Relaxed structures from a DFT study of interstitial H at the (131) twin boundary in C54 TiSi2

They can include metastable forms and reference structures, such as a clean host or a free molecule. Learned potentials proposed many of the starting structures, and made any amorphous part.

A bicrystal and its third vector (HSi96Ti48), relaxed in r2SCAN:
145
Lattice="6.2638 7.4844 -0.0022 -3.5063 7.4844 -0.0019 -0.0009 -0.0074 27.49" pbc="T T T"
Ti 1.403 2.966 0.411
Si 0.342 5.361 0.404
Si -0.899 8.065 0.445
Si 3.986 8.065 0.447
Ti 2.782 10.451 0.411
Si 1.72 12.845 0.4
Si 0.211 0.779 0.933
Si 1.589 8.264 0.934
Ti -2.137 5.874 0.968
Ti 2.747 5.874 0.965
Si -1.054 3.396 1.127
Si 0.324 10.879 1.122
Ti 0.25 6.976 2.63
Ti 5.136 6.976 2.627
Si 1.452 4.505 2.736
Si -0.923 9.435 2.671
Si 3.962 9.434 2.673
Si 2.83 11.989 2.735
Ti 0.148 2.378 3.241
Si -0.999 4.832 3.236
Si 3.887 4.832 3.232
Ti 1.527 9.862 3.236
Si -2.197 7.37 3.302
Si 2.688 7.371 3.3
Ti 2.599 3.519 4.992
Si 1.422 5.991 4.97
Si 0.269 8.52 5.014
Si 5.154 8.521 5.019
Ti 3.979 11.003 4.996
Si 2.801 13.478 4.971
Ti -1.022 6.383 5.545
Ti 3.862 6.383 5.541
Si -2.178 8.856 5.511
Si 2.707 8.854 5.511
Si 0.159 3.902 5.579
Si 1.536 11.387 5.571
Si -1.118 2.498 7.222
Si 0.258 9.985 7.213
Si -2.285 5.041 7.305
Si 2.599 5.04 7.301
Ti -3.448 7.514 7.272
Ti 1.437 7.514 7.274
Ti 1.321 2.899 7.842
Si 0.153 5.382 7.812
Ti 2.701 10.383 7.831
Si 1.529 12.869 7.801
Si -1.007 7.906 7.868
Si 3.878 7.904 7.874
Ti -1.116 4.029 9.54
Si -2.278 6.522 9.542
Si 2.606 6.508 9.541
Si 1.404 9.019 9.547
Ti 0.259 11.51 9.526
Si 0.027 1.545 9.572
Si 1.329 4.414 10.135
Si -1.047 9.375 10.067
Si 3.842 9.386 10.065
Si 2.713 11.926 10.105
Ti 0.154 6.877 10.164
Ti 5.04 6.892 10.169
Si 1.454 10.586 11.706
Si 0.056 3.105 11.854
Ti -2.241 8.055 11.924
Ti 2.639 8.077 11.924
Si -1.136 5.588 11.98
Si 3.747 5.617 11.987
Si 0.211 8.5 12.194
Si 5.1 8.542 12.204
Si 1.334 5.804 12.315
Si 2.714 13.279 12.312
Ti 2.503 3.424 12.411
Ti 3.844 10.903 12.4
H 0.464 10.451 13.486
Ti 1.341 11.974 14.143
Si 1.054 2.116 14.157
Ti -0.031 4.507 14.153
Si -1.229 6.889 14.195
Si 3.65 6.903 14.199
Si 2.449 9.558 14.181
Si 1.167 6.676 14.709
Ti 0.015 9.069 14.727
Ti 4.915 9.079 14.721
Si 2.546 14.182 14.668
Si 2.396 4.112 14.913
Si 3.805 11.551 14.874
Si -1.206 5.519 16.423
Si 3.679 5.527 16.444
Ti -2.38 7.979 16.377
Ti 2.506 7.977 16.392
Si -0.074 2.97 16.495
Si 1.306 10.449 16.493
Ti 1.226 5.096 17.011
Si -1.137 10.122 16.996
Si 3.755 10.124 16.99
Ti 2.609 12.578 16.991
Si 0.065 7.582 17.066
Si 4.955 7.59 17.055
Si -0.044 1.479 18.733
Si 1.333 8.964 18.728
Ti 0.157 11.437 18.745
Ti -1.221 3.952 18.751
Si -2.399 6.432 18.776
Si 2.489 6.436 18.782
Si 1.221 3.567 19.339
Si 0.049 6.099 19.278
Si 4.935 6.1 19.269
Ti -1.108 8.57 19.302
Ti 3.78 8.573 19.3
Si 2.6 11.053 19.333
Si 2.497 4.973 20.977
Ti 1.321 7.444 21.033
Ti 6.206 7.443 21.028
Si 3.877 12.458 20.974
Si 0.158 9.916 21.058
Si 5.043 9.916 21.06
Si 1.226 2.087 21.568
Ti 0.058 4.572 21.601
Si -1.121 7.051 21.638
Si 3.765 7.052 21.633
Si 2.605 9.573 21.566
Ti 1.437 12.057 21.594
Ti 2.499 3.444 23.292
Si 1.346 5.93 23.323
Si 0.152 8.448 23.296
Si 5.038 8.447 23.297
Ti 3.878 10.928 23.292
Si 2.725 13.415 23.321
Si -1.086 5.572 23.827
Si 3.799 5.572 23.824
Si 0.053 3.054 23.892
Ti -2.284 8.068 23.919
Ti 2.601 8.068 23.92
Si 1.432 10.539 23.886
Si 1.324 4.361 25.599
Si 2.703 11.845 25.599
Ti 0.104 6.894 25.675
Ti 4.989 6.894 25.673
Si -0.999 9.356 25.731
Si 3.887 9.355 25.733
Si -2.35 6.418 25.958
Si 2.535 6.418 25.955
Si 0.035 1.669 26.067
Si 1.414 9.153 26.062
Ti 0.279 11.53 26.145
Ti -1.1 4.045 26.15

A bicrystal and its third vector (HSi48Ti24), relaxed in r2SCAN:
73
Lattice="4.885 0 -0.0001 1.3787 7.4844 -0.0039 -0.0005 -0.0141 27.5318" pbc="T T T"
Si 2.608 0.583 0.447
Ti 1.403 2.969 0.409
Si 5.23 5.365 0.4
Si 0.211 0.783 0.938
Ti 2.75 5.878 0.969
Si 3.83 3.399 1.124
Ti 5.136 6.979 2.631
Si 2.583 1.955 2.673
Si 1.452 4.508 2.737
Ti 5.032 2.381 3.241
Si 3.887 4.835 3.235
Si 2.689 7.373 3.301
Si 3.776 1.037 5.017
Ti 2.601 3.522 4.996
Si 1.423 5.995 4.973
Si 1.328 1.374 5.516
Ti 3.862 6.385 5.547
Si 5.044 3.904 5.578
Si 3.769 2.504 7.222
Ti 0.062 0.033 7.279
Si 2.603 5.042 7.306
Ti 1.324 2.9 7.839
Si 5.039 5.387 7.81
Si 2.503 0.424 7.873
Ti 3.775 4.029 9.539
Si 2.612 6.524 9.55
Si 4.91 1.54 9.559
Si 2.462 1.897 10.074
Si 1.343 4.442 10.114
Ti 5.042 6.884 10.175
Si 4.967 3.097 11.724
Ti 1.259 0.587 11.939
Si 3.745 5.604 11.995
Si 3.719 1.02 12.213
Si 1.332 5.798 12.331
Ti 2.496 3.415 12.428
H 3.969 2.949 13.511
Si 1.089 2.06 14.213
Ti 4.843 4.477 14.16
Si 3.652 6.887 14.221
Si 6.053 6.664 14.727
Ti 3.543 1.568 14.76
Si 2.391 4.087 14.938
Ti 1.127 0.474 16.424
Si 4.816 2.951 16.529
Si 3.68 5.508 16.471
Si 2.372 2.621 17.032
Ti 1.23 5.081 17.042
Si 3.574 0.088 17.101
Si 4.841 1.464 18.77
Ti 3.665 3.937 18.781
Si 2.489 6.42 18.815
Ti 2.402 1.071 19.343
Si 4.936 6.082 19.314
Si 1.223 3.552 19.377
Si 2.499 4.957 21.016
Si 3.664 2.418 21.098
Ti 6.206 7.428 21.068
Si 1.227 2.073 21.608
Ti 4.945 4.557 21.635
Si 3.765 7.037 21.675
Si 3.659 0.947 23.339
Ti 2.498 3.428 23.332
Si 1.346 5.914 23.361
Si 4.938 3.04 23.929
Si 3.798 5.556 23.867
Ti 1.223 0.567 23.963
Si 1.324 4.348 25.636
Ti 4.988 6.883 25.712
Si 2.508 1.86 25.774
Si 2.534 6.403 26.002
Si 4.919 1.656 26.107
Ti 3.784 4.034 26.19
